Relaxed structures from a DFT study of randomly placed H atoms on N sites in HfN (Fm-3m); 12.0 per 100 lattice sites, or 24% of the N sites

They can include metastable forms, forms that only their symmetry keeps from distorting, and reference structures, such as a clean host or a free molecule. Many lattices were held, and may come from another functional. Learned potentials proposed many of the starting structures, and made any amorphous part.

A periodic cell (25 H, 104 Hf and 79 N atoms), relaxed in PBEsol with the lattice free:
208
Lattice="6.7439 -8.9871 6.7304 -11.218 -6.7298 -0.0077 4.4869 -6.7422 -11.2108" pbc="T T T"
N -4.501 -15.748 -8.993
H -2.257 -13.462 -8.965
N -4.49 -11.231 -8.955
Hf -2.254 -11.179 -8.996
Hf 2.259 -11.224 -8.989
Hf 4.487 -8.974 -8.982
Hf 2.217 -6.802 -8.975
Hf -4.5 -13.485 -8.948
Hf 0.036 -13.467 -8.949
H 0.022 -11.231 -8.921
N -2.278 -8.977 -8.942
N 2.271 -8.993 -8.921
Hf 0.017 -8.94 -8.936
N 4.506 -6.746 -8.927
Hf -2.247 -8.993 -6.757
Hf 4.474 -6.748 -6.751
Hf -2.218 -17.958 -6.733
N 0.023 -18.015 -6.724
Hf -4.499 -15.702 -6.743
H -2.258 -15.725 -6.69
Hf 0.021 -15.726 -6.745
N 2.271 -15.712 -6.727
Hf 2.216 -13.487 -6.738
N 4.491 -13.482 -6.725
Hf 6.759 -13.502 -6.7
N -4.494 -13.45 -6.732
Hf -2.219 -13.445 -6.72
N 0.028 -13.444 -6.713
N -6.705 -11.252 -6.718
N 6.727 -11.257 -6.732
Hf -4.495 -11.241 -6.734
N -2.264 -11.235 -6.728
Hf 0.006 -11.219 -6.704
N 2.267 -11.247 -6.732
Hf 4.492 -11.211 -6.698
N -4.499 -8.983 -6.722
N -0.003 -8.967 -6.73
Hf 2.256 -8.991 -6.732
N 4.511 -9.002 -6.75
Hf 0.01 -6.721 -6.711
N 2.232 -6.736 -6.741
Hf 2.242 -4.524 -6.675
H 0.045 -15.729 -4.565
N 0.025 -20.205 -4.499
Hf 2.258 -20.204 -4.478
N -2.235 -17.993 -4.531
Hf 0 -18.018 -4.515
N 2.284 -17.993 -4.499
Hf 4.483 -17.984 -4.482
H 6.739 -17.995 -4.534
N -4.459 -15.716 -4.508
Hf -2.248 -15.736 -4.493
Hf 2.238 -15.724 -4.459
N 4.469 -15.705 -4.49
Hf 6.729 -15.687 -4.481
H 9.008 -15.727 -4.496
Hf 11.213 -15.722 -4.464
Hf -4.421 -13.486 -4.486
Hf 0 -13.472 -4.52
N 2.267 -13.464 -4.507
Hf 4.501 -13.469 -4.473
N 6.698 -13.466 -4.499
Hf 8.974 -13.467 -4.506
N -2.256 -13.44 -4.52
Hf -2.231 -11.271 -4.485
N -0.001 -11.271 -4.513
Hf 2.236 -11.258 -4.474
Hf -6.73 -11.175 -4.517
N -4.474 -11.234 -4.511
N 4.507 -11.247 -4.499
Hf 6.765 -11.226 -4.509
N -6.722 -8.976 -4.491
Hf -4.521 -8.983 -4.465
Hf -0.006 -8.988 -4.502
H 2.216 -9.012 -4.486
Hf 4.555 -9.025 -4.476
H -2.22 -8.912 -4.486
H 4.474 -6.753 -4.46
N -4.495 -6.707 -4.485
Hf -2.238 -6.747 -4.455
N 0.006 -6.702 -4.512
Hf 0.015 -4.485 -4.538
N 2.229 -4.509 -4.502
Hf 2.211 -6.701 -4.446
Hf -2.22 -17.954 -2.298
H 0.02 -17.958 -2.251
Hf 2.271 -17.982 -2.253
H -2.27 -15.701 -2.266
H 8.996 -13.488 -2.269
Hf -4.439 -11.223 -2.253
Hf 0.011 -11.219 -2.259
N 2.255 -11.239 -2.251
Hf 4.463 -11.217 -2.288
H 6.724 -11.228 -2.286
N -6.729 -6.723 -2.258
Hf -4.456 -6.75 -2.27
Hf -0.021 -6.724 -2.264
Hf 2.227 -4.468 -2.252
Hf 0.008 -20.264 -2.247
Hf 0.017 -15.758 -2.174
Hf -4.502 -15.701 -2.235
N 2.272 -15.737 -2.211
Hf 4.487 -15.732 -2.248
N 6.701 -15.721 -2.204
N -4.452 -13.482 -2.24
Hf -2.242 -13.478 -2.24
Hf 2.265 -13.481 -2.237
N 4.483 -13.5 -2.239
Hf 6.731 -13.512 -2.245
H 0.025 -13.423 -2.22
N -2.252 -11.26 -2.246
H -6.784 -11.2 -2.243
N -8.951 -8.97 -2.229
N -4.467 -9 -2.238
Hf -2.261 -8.977 -2.228
H 0.015 -8.963 -2.224
Hf 2.278 -8.979 -2.23
N 4.499 -8.961 -2.224
Hf -6.722 -8.929 -2.219
Hf 4.497 -6.766 -2.226
N -2.245 -6.723 -2.228
N 2.242 -6.722 -2.224
Hf -2.3 -4.468 -2.205
H 0.051 -4.528 -2.221
Hf -0.006 -2.195 -2.199
Hf 2.205 -11.232 -0.06
H 4.479 -11.223 -0.051
H -4.5 -6.704 -0.055
H -2.206 -17.965 0.035
Hf 0.02 -17.982 0.038
N -4.483 -15.68 0.007
Hf -2.235 -15.706 0.042
N 0.029 -15.717 0.042
Hf 2.236 -15.706 0.006
N 4.496 -15.711 -0.002
Hf -4.472 -13.495 -0.021
N -2.247 -13.462 0.025
Hf 0.021 -13.478 0.014
N 2.247 -13.499 -0.018
Hf 4.499 -13.477 -0.044
N 6.746 -13.52 -0.007
N -4.458 -11.253 -0.007
Hf -6.706 -11.201 0.029
Hf -2.233 -11.214 -0.018
N -0.018 -11.244 -0.016
Hf 6.763 -11.232 -0.024
Hf -8.974 -9.002 -0.021
N -6.746 -8.997 -0.024
Hf -4.484 -9.008 -0.041
N -2.224 -8.994 -0.022
Hf 0.01 -8.994 0.02
N 2.254 -8.956 -0.023
Hf 4.508 -8.988 0.007
N 4.487 -6.763 0.007
H -8.987 -6.735 -0.019
Hf -6.706 -6.736 -0.02
Hf -2.207 -6.739 -0.015
N 0.008 -6.734 0.006
Hf 2.241 -6.749 -0.048
N -6.755 -4.477 -0.027
Hf -4.486 -4.508 -0.021
N -2.23 -4.481 -0.007
Hf -0.003 -4.486 0.007
N 2.257 -4.502 0.015
Hf -2.233 -2.283 -0.011
N -0.017 -2.245 0.021
Hf -4.464 -15.734 2.223
Hf 0.013 -15.726 2.231
N -4.466 -13.472 2.249
Hf -2.224 -13.47 2.239
N 0.014 -13.489 2.243
Hf 2.243 -13.454 2.228
N -6.74 -11.247 2.218
Hf -4.496 -11.208 2.24
N -2.223 -11.244 2.238
Hf 0.004 -11.216 2.23
Hf -6.748 -8.996 2.18
Hf -2.231 -8.98 2.222
N -0.022 -8.971 2.235
Hf 2.261 -9 2.228
Hf -0.012 -6.758 2.226
N -2.21 -6.73 2.248
N 2.24 -6.746 2.237
Hf 4.496 -6.75 2.244
N 0.01 -4.5 2.24
Hf 2.275 -4.466 2.236
Hf -2.226 -17.965 2.306
N -2.211 -15.692 2.258
H 4.497 -13.554 2.253
H 2.243 -11.215 2.302
Hf 4.522 -11.2 2.304
H 6.761 -11.197 2.275
H -4.466 -8.99 2.268
N 4.497 -8.953 2.259
N -4.487 -15.692 4.487
Hf -2.254 -15.74 4.454
Hf -4.491 -13.482 4.514
N -2.224 -13.461 4.468
Hf 0.045 -13.474 4.519
N 2.248 -13.488 4.498
Hf -2.25 -11.205 4.491
N -0.016 -11.245 4.492
Hf 2.251 -11.209 4.493
N 4.492 -11.219 4.509
Hf 0.021 -9.006 4.487
N 2.231 -8.96 4.465
Hf 4.484 -9.015 4.456
N 4.502 -6.716 4.475

A periodic cell (25 H, 104 Hf and 79 N atoms), relaxed in PBEsol with the lattice free:
208
Lattice="-11.1996 0.0001 -6.732 -4.4877 8.9735 8.9891 4.4925 8.9841 -8.9973" pbc="T T T"
Hf -4.515 8.941 -13.494
N -6.749 8.982 -13.48
H -4.496 8.952 -11.251
N -6.744 6.717 -11.248
Hf -4.464 6.729 -11.243
N -8.944 8.982 -11.244
Hf -6.726 8.98 -11.236
Hf -2.195 8.959 -11.231
N 0.025 8.985 -11.217
N -6.722 11.234 -11.218
Hf -4.479 11.25 -11.206
Hf -8.987 4.506 -8.988
H -6.705 4.527 -8.971
N -8.951 6.735 -8.985
Hf -2.233 6.731 -9.039
Hf -6.696 6.773 -9
N -4.467 6.751 -8.995
Hf -8.95 8.984 -8.981
N -6.732 8.98 -8.97
N -2.215 8.969 -9.019
Hf -0.002 9.009 -9.037
N 2.252 9.001 -9.012
N -8.936 11.23 -8.965
Hf -6.694 11.221 -9.008
N -4.508 11.228 -8.984
Hf -2.225 11.216 -9.012
N -6.705 13.447 -8.974
Hf -4.439 8.993 -8.948
Hf -8.969 13.466 -8.938
Hf -8.94 2.256 -6.768
N -6.694 2.269 -6.752
Hf -2.246 4.457 -6.762
Hf 0.025 6.745 -6.752
Hf -2.245 8.986 -6.787
Hf 2.28 8.987 -6.764
H -2.259 11.235 -6.754
N 2.26 11.236 -6.759
Hf -0.003 11.26 -6.757
N -6.702 15.69 -6.757
Hf -11.2 4.501 -6.718
N -8.963 4.497 -6.737
Hf -6.704 4.484 -6.719
N -4.464 4.493 -6.727
N -11.185 6.707 -6.712
Hf -8.985 6.749 -6.723
N -6.705 6.736 -6.718
Hf -4.463 6.732 -6.747
H -2.273 6.728 -6.711
N 2.257 6.737 -6.742
N -8.922 8.979 -6.717
Hf -6.683 8.97 -6.73
N -4.478 8.986 -6.747
H 0.038 8.996 -6.738
N -11.19 11.225 -6.719
Hf -9.001 11.192 -6.738
N -6.702 11.221 -6.738
Hf -4.43 11.237 -6.746
N -8.928 13.453 -6.728
Hf -6.69 13.473 -6.748
N -4.489 13.479 -6.737
Hf -2.257 13.503 -6.722
Hf -8.917 15.69 -6.743
Hf -11.232 2.23 -4.491
H -8.966 2.269 -4.505
Hf -6.696 2.259 -4.543
N -4.467 2.266 -4.517
N -11.186 4.467 -4.516
Hf -8.957 4.527 -4.474
N -6.698 4.488 -4.528
Hf -4.464 4.527 -4.492
N -2.24 4.473 -4.489
Hf -0.009 4.522 -4.477
Hf -11.165 6.704 -4.488
N -8.958 6.703 -4.515
N -4.485 6.733 -4.505
Hf -2.215 6.702 -4.505
N 0.034 6.729 -4.506
Hf -6.727 6.755 -4.491
Hf 2.21 6.752 -4.517
H -11.184 8.976 -4.547
Hf -8.952 8.959 -4.482
N -6.702 8.987 -4.511
Hf -4.473 8.969 -4.483
H -2.296 8.963 -4.498
Hf 0.003 8.985 -4.514
Hf -11.185 11.226 -4.474
N -8.932 11.244 -4.499
Hf -6.71 11.193 -4.468
N -4.494 11.216 -4.495
N 0.018 11.225 -4.496
Hf 2.206 11.185 -4.507
Hf -2.22 11.284 -4.48
N -11.209 13.445 -4.474
Hf -4.448 13.41 -4.501
H 2.239 13.444 -4.48
Hf -8.955 13.469 -4.489
N -6.72 13.454 -4.495
N -2.235 13.491 -4.476
Hf -0.04 13.462 -4.47
Hf -11.19 15.73 -4.467
N -8.962 15.675 -4.491
Hf -6.751 15.714 -4.502
H -4.483 15.695 -4.492
N -2.245 2.253 -2.255
Hf -6.732 4.485 -2.281
N -4.463 4.489 -2.271
N 0.026 4.487 -2.255
H -6.684 6.709 -2.25
Hf 0.015 6.726 -2.26
Hf -8.976 11.224 -2.254
N -6.688 11.229 -2.253
H -2.234 11.245 -2.264
Hf 0.019 11.237 -2.259
Hf -11.185 13.449 -2.267
N -8.947 13.484 -2.273
N 0.004 13.455 -2.25
N -2.233 15.717 -2.256
Hf 0.011 15.709 -2.26
Hf 0.029 2.236 -2.226
H -6.696 2.269 -2.207
Hf -4.484 2.259 -2.237
Hf -11.19 4.45 -2.248
N -9.006 4.473 -2.238
Hf -2.244 4.492 -2.24
H -11.152 6.71 -2.233
Hf -8.968 6.687 -2.24
Hf -4.465 6.733 -2.244
H -2.273 6.716 -2.234
Hf -11.241 9.005 -2.2
H -8.941 9.019 -2.249
Hf -6.707 9.002 -2.233
N -4.491 8.989 -2.242
Hf -2.245 8.966 -2.207
H 0.03 8.988 -2.227
Hf -13.428 11.216 -2.246
N -11.233 11.224 -2.237
Hf -4.481 11.233 -2.244
Hf -6.722 13.47 -2.232
N -4.493 13.481 -2.24
Hf -2.227 13.505 -2.228
N -6.707 15.691 -2.232
Hf -4.48 15.722 -2.219
Hf -0.016 0.033 -0.002
N -4.462 2.248 -0.015
Hf -2.274 2.259 0.023
N -0.031 2.274 -0.013
Hf -8.983 4.478 -0.003
H -6.721 4.51 0.001
Hf -4.46 4.512 -0.04
N -2.226 4.473 -0.004
N -13.45 6.726 0.005
N -8.978 6.725 0.036
Hf -2.23 6.735 0.009
Hf -6.718 6.75 0.008
N -4.47 6.762 -0.003
Hf -8.955 8.915 0.021
Hf -4.47 8.949 -0.022
Hf -13.447 8.967 -0.008
N -11.216 8.972 0.014
N -6.693 8.972 0.033
N -2.266 8.992 0.019
Hf -0.017 8.959 0.01
N -13.449 11.23 -0.016
Hf -11.24 11.172 0.012
H -8.95 11.247 -0.012
Hf -6.698 11.214 -0.002
N -4.489 11.201 -0.005
Hf -2.221 11.224 0.039
Hf -0.017 13.411 -0.011
Hf -8.905 13.516 0
N -6.701 13.463 -0.027
Hf -4.471 13.468 -0.03
N -2.243 13.466 -0.006
N -4.47 15.72 -0.03
Hf -2.278 15.706 0.006
H -0.01 15.733 0.01
Hf -11.212 6.728 0.053
H -4.496 4.484 2.229
Hf -2.209 4.477 2.233
Hf -8.96 6.716 2.206
Hf -4.506 6.723 2.236
H -2.267 6.743 2.174
N -6.724 6.757 2.238
Hf -11.166 8.982 2.223
N -8.951 8.97 2.236
Hf -6.737 8.968 2.241
N -4.486 8.983 2.248
Hf -4.493 11.201 2.23
H -4.484 13.481 2.242
Hf -2.21 13.462 2.227
H -13.456 8.983 2.26
Hf -2.263 8.993 2.253
Hf -8.973 11.238 2.282
N -6.733 11.192 2.256
N -2.248 11.205 2.251
Hf -6.676 6.721 4.49
N -4.511 6.753 4.544
Hf -2.3 6.758 4.525
H -11.171 8.943 4.486
Hf -8.961 9.003 4.505
N -6.711 9 4.498
Hf -4.478 8.971 4.507
N -2.271 8.992 4.543
Hf -6.738 11.242 4.475
N -4.487 11.219 4.514
N -2.247 13.466 4.484
N -4.517 8.986 6.727
Hf -6.743 8.961 6.754

A periodic cell (25 H, 104 Hf and 79 N atoms), relaxed in PBEsol with the lattice free:
208
Lattice="0.0013 -8.9812 8.9808 -4.4817 8.9799 8.9787 -13.4467 -2.2442 -2.246" pbc="T T T"
N -13.443 -2.259 0.016
Hf -11.193 -2.241 -0.016
N -8.974 -2.238 -0.011
Hf -6.709 -2.196 -0.046
N -11.225 -0.014 -0.001
Hf -8.96 -0.037 0.002
Hf -4.493 -0.014 0.007
Hf -11.191 -4.484 2.237
N -8.956 -4.48 2.249
Hf -13.463 -2.242 2.221
H -6.729 -2.217 2.205
N -13.42 -0.011 2.25
Hf -11.185 0.017 2.217
N -8.988 -0.008 2.241
Hf -6.766 0.031 2.219
H -4.458 0.003 2.187
Hf -2.217 0.027 2.23
N -13.454 -4.467 2.255
N -11.203 -2.253 2.259
Hf -8.972 -2.252 2.251
Hf -4.482 -2.268 2.261
N -2.231 -2.258 2.254
N -11.226 2.234 2.255
Hf -8.95 2.235 2.284
Hf -6.716 2.224 4.44
N -13.447 -6.724 4.487
Hf -11.196 -6.748 4.529
N -8.969 -6.743 4.518
Hf -13.444 -4.518 4.51
N -11.183 -4.475 4.528
Hf -8.962 -4.503 4.487
H -6.717 -4.53 4.477
Hf -4.496 -4.478 4.483
N -2.257 -4.499 4.503
Hf -0.005 -4.477 4.501
N -8.975 -2.257 4.495
N -4.457 -2.254 4.508
N -13.439 -2.242 4.489
Hf -11.165 -2.25 4.51
Hf -6.718 -2.226 4.532
Hf -2.255 -2.224 4.497
N -15.673 -0.022 4.473
Hf -13.482 0.027 4.504
N -11.206 -0.007 4.482
Hf -8.953 0.004 4.496
H -6.734 0.015 4.498
Hf -4.485 0.008 4.536
N -2.245 0.013 4.508
Hf -15.687 2.247 4.497
N -13.424 2.231 4.475
Hf -11.204 2.237 4.482
N -8.992 2.245 4.485
Hf -2.246 2.232 4.485
N -4.458 2.258 4.506
Hf -13.485 4.436 4.494
Hf -8.961 4.481 4.497
Hf -4.498 4.492 4.492
H -2.291 4.472 4.517
H -13.446 -8.998 6.736
Hf -11.157 -8.973 6.74
N -8.963 -8.979 6.728
Hf -6.746 -8.981 6.749
Hf -13.412 -6.691 6.74
N -11.203 -6.733 6.716
Hf -8.945 -6.724 6.688
N -6.724 -6.733 6.741
Hf -4.488 -6.706 6.709
N -2.237 -6.728 6.713
N -13.429 -4.487 6.709
Hf -11.198 -4.494 6.744
N -8.956 -4.467 6.722
N -4.486 -4.511 6.719
Hf -2.243 -4.504 6.732
Hf -13.453 -2.269 6.732
N -15.677 -2.231 6.712
N -11.181 -2.24 6.722
Hf -8.936 -2.237 6.724
Hf -4.488 -2.243 6.678
N -2.215 -2.233 6.717
Hf -15.648 -0.023 6.743
N -13.427 -0.013 6.718
N -8.99 -0.021 6.733
N -4.467 -0.002 6.744
N -11.219 2.229 6.705
Hf -8.973 2.246 6.709
H -15.675 2.262 6.72
Hf -13.436 2.261 6.737
H -6.722 2.253 6.741
Hf -4.436 2.27 6.695
Hf -15.669 4.499 6.73
N -13.43 4.488 6.734
Hf -11.211 4.483 6.7
N -8.978 4.512 6.723
N -4.484 4.515 6.725
N -15.689 6.716 6.74
N -11.212 6.717 6.733
Hf -8.977 6.688 6.715
Hf -4.475 6.708 6.709
Hf -6.716 -4.507 6.776
N -6.723 -2.238 6.76
Hf -11.197 0.001 6.763
Hf -6.71 -0.003 6.792
Hf -2.273 0.009 6.759
Hf -6.722 4.506 6.788
Hf -13.438 6.717 6.768
N -6.715 6.724 6.756
Hf -13.478 0.038 8.943
Hf -8.949 -0.011 8.946
Hf -13.474 -8.956 8.998
N -6.738 -8.982 8.962
N -2.245 -8.995 8.962
Hf -11.217 -6.775 8.98
Hf -6.663 -6.762 8.977
Hf -2.275 -6.793 8.961
N -13.414 -6.739 8.977
H -8.946 -6.733 8.996
N -4.487 -6.719 8.979
H -15.671 -4.473 8.995
Hf -13.466 -4.545 8.969
H -11.236 -4.507 8.982
Hf -8.922 -4.469 8.978
N -6.715 -4.499 8.985
Hf -4.501 -4.517 8.975
H -2.26 -4.505 8.996
Hf -15.728 -2.218 8.969
H -13.452 -2.22 8.975
Hf -11.183 -2.191 8.993
N -8.959 -2.241 8.972
Hf -6.759 -2.233 8.994
H -4.501 -2.182 8.993
Hf -2.212 -2.209 8.955
N -15.701 -0.01 8.992
N -11.218 -0.003 8.98
N -6.703 -0.021 8.979
Hf -4.468 0.001 8.99
Hf -15.683 2.234 8.988
N -13.437 2.241 8.979
Hf -11.245 2.195 8.975
H -8.924 2.249 8.981
Hf -6.736 2.244 9.031
H -4.514 2.204 9.011
Hf -17.911 4.465 8.976
N -15.696 4.511 8.985
Hf -13.49 4.473 8.974
H -11.214 4.489 8.988
Hf -8.951 4.526 8.974
N -6.724 4.535 8.979
Hf -4.497 4.507 8.974
N -8.945 6.726 8.966
N -4.5 6.741 8.97
Hf -6.75 6.757 8.977
Hf -4.486 8.969 8.986
Hf -13.433 -6.716 11.197
N -6.732 -6.725 11.197
N -2.26 -6.735 11.225
Hf -15.673 -4.451 11.246
N -13.433 -4.501 11.234
Hf -11.216 -4.49 11.232
N -8.967 -4.48 11.239
Hf -6.719 -4.486 11.199
N -4.498 -4.511 11.232
Hf -2.248 -4.531 11.188
N -15.711 -2.253 11.23
Hf -13.433 -2.312 11.221
N -11.186 -2.275 11.219
Hf -8.965 -2.281 11.244
N -6.725 -2.248 11.221
Hf -15.691 -0.063 11.23
H -13.414 0.044 11.189
Hf -11.21 -0.025 11.199
H -9.002 -0.004 11.213
Hf -6.68 0.021 11.167
N -4.486 0.011 11.235
N -11.226 2.236 11.22
H -15.708 2.268 11.174
Hf -13.4 2.278 11.235
Hf -8.984 2.277 11.248
Hf -11.197 4.428 11.194
N -8.937 4.496 11.237
Hf -6.722 4.459 11.185
N -4.492 4.503 11.242
Hf -4.489 -6.681 11.252
Hf -4.522 -2.267 11.275
N -6.706 2.263 11.25
Hf -4.464 2.264 11.251
H -6.67 -4.452 13.45
H -13.463 -2.296 13.437
N -15.708 -4.471 13.465
N -11.163 -4.488 13.457
Hf -11.174 -2.277 13.46
N -8.975 -2.277 13.468
Hf -15.707 -2.238 13.473
Hf -6.744 -2.199 13.472
N -4.494 -2.238 13.478
N -15.716 -0.001 13.497
Hf -13.491 0.026 13.492
Hf -8.983 -0.001 13.463
H -6.706 -0.04 13.468
Hf -4.441 -0.005 13.465
H -11.22 0.056 13.496
Hf -11.194 2.208 13.462
N -4.46 2.247 13.468
N -8.954 2.283 13.452
Hf -6.749 2.269 13.467
Hf -6.696 0.018 15.74
N -4.466 -0.015 15.714
Hf -4.488 2.263 15.687
H -8.975 0.007 15.771
